Relaxed crystal structures

MgCd2O(OH)4 (P-3m1), relaxed in r2SCAN+D3:
{"group": "P-3m1", "cell": {"a": 3.301, "c": 12.253}, "sites": [["Mg", "1a", 0, 0, 0], ["Cd", "2d", "1/3", "2/3", 0.3889], ["O", "1b", 0, 0, 0.5], ["O", "2d", "1/3", "2/3", 0.0812], ["O", "2d", "1/3", "2/3", 0.7105], ["H", "2d", "1/3", "2/3", 0.1596], ["H", "2d", "1/3", "2/3", 0.7891]]}

Mg(OH)2 (P41212), relaxed in r2SCAN+D3:
{"group": "P4_12_12", "cell": {"a": 4.235, "c": 8.124}, "sites": [["Mg", "4a", 0.2741, 0.2741, 0], ["O", "8b", 0.2527, 0.2675, 0.2521], ["H", "8b", 0.4369, 0.2613, 0.3243]]}

Mg(OH)2·2H2O (I-4m2), relaxed in r2SCAN+D3:
{"group": "I-4m2", "cell": {"a": 4.327, "c": 7.594}, "sites": [["Mg", "2a", 0, 0, 0], ["O", "4e", 0, 0, 0.2678], ["O", "4f", 0, 0.5, 0.0245], ["H", "4f", 0, 0.5, 0.6027], ["H", "8i", 0.182, 0, 0.6525]]}

Mg(OH)2·H2O (P1), relaxed in r2SCAN+D3:
{"group": "P1", "cell": {"a": 5.559, "b": 5.875, "c": 5.604, "alpha": 57.59, "beta": 56, "gamma": 51.3}, "sites": [["Mg", "1a", 0, 0, 0], ["Mg", "1a", 0.5111, 0.4664, 0.4974], ["O", "1a", 0.5158, 1.0455, 0.1946], ["O", "1a", 0.2992, 0.61, 0.867], ["O", "1a", 0.9389, 0.2479, 0.5863], ["O", "1a", 0.465, 0.0571, 0.7484], ["O", "1a", 0.7768, 0.3992, 0.0908], ["O", "1a", 0.0843, 0.7658, 0.4047], ["H", "1a", 0.3177, 1.0737, 0.3849], ["H", "1a", 0.5004, -0.0068, 0.9339], ["H", "1a", 0.4166, 0.267, 0.0701], ["H", "1a", 0.6702, -0.091, 0.637], ["H", "1a", 0.4806, 0.567, 0.901], ["H", "1a", 0.9295, 0.4782, -0.0114], ["H", "1a", 0.9663, 0.4183, 0.5345], ["H", "1a", 0.0431, 0.9338, 0.4397]]}

Mg(OH)2·H2O (Cc), relaxed in r2SCAN+D3:
{"group": "Cc", "cell": {"a": 9.149, "b": 4.977, "c": 5.889, "beta": 126.12}, "sites": [["Mg", "4a", 0, 0.2447, 0], ["O", "4a", 0.0856, 0.0663, 0.7845], ["O", "4a", 0.2447, 0.451, 0.2567], ["O", "4a", 0.3912, 0.0754, 0.7083], ["H", "4a", 0.1159, 0.2149, 0.7127], ["H", "4a", 0.2494, 0.4923, 0.4215], ["H", "4a", 0.2644, 0.0113, 0.5309], ["H", "4a", 0.3576, 0.2401, 0.7616]]}

Mg(OH)2·H2O (P21), relaxed in r2SCAN+D3:
{"group": "P2_1", "cell": {"a": 4.182, "b": 4.337, "c": 6.278, "beta": 107.31}, "sites": [["Mg", "2a", 0.0635, 0.25, 0.1783], ["O", "2a", 0.0797, 0.7582, 0.17], ["O", "2a", 0.56, 0.2757, 0.1646], ["O", "2a", 0.2461, 0.2093, 0.5235], ["H", "2a", 0.3175, 0.7687, 0.2472], ["H", "2a", 0.5127, 0.4341, 0.0486], ["H", "2a", 0.1119, 0.275, 0.6216], ["H", "2a", 0.3325, 0.0107, 0.5971]]}

Mg(OH)2·H2O (Cc), relaxed in r2SCAN+D3:
{"group": "Cc", "cell": {"a": 9.317, "b": 5.345, "c": 5.51, "beta": 123.92}, "sites": [["Mg", "4a", 0, 0.2631, 0], ["O", "4a", 0.4342, 0.3959, 0.7852], ["O", "4a", 0.5584, 0.8929, 0.7039], ["O", "4a", 0.7481, 0.3682, 0.7377], ["H", "4a", 0.4838, 0.2663, 0.968], ["H", "4a", 0.3096, 0.3833, 0.6677], ["H", "4a", 0.6745, 0.8292, 0.83], ["H", "4a", 0.7492, 0.4751, 0.5966]]}
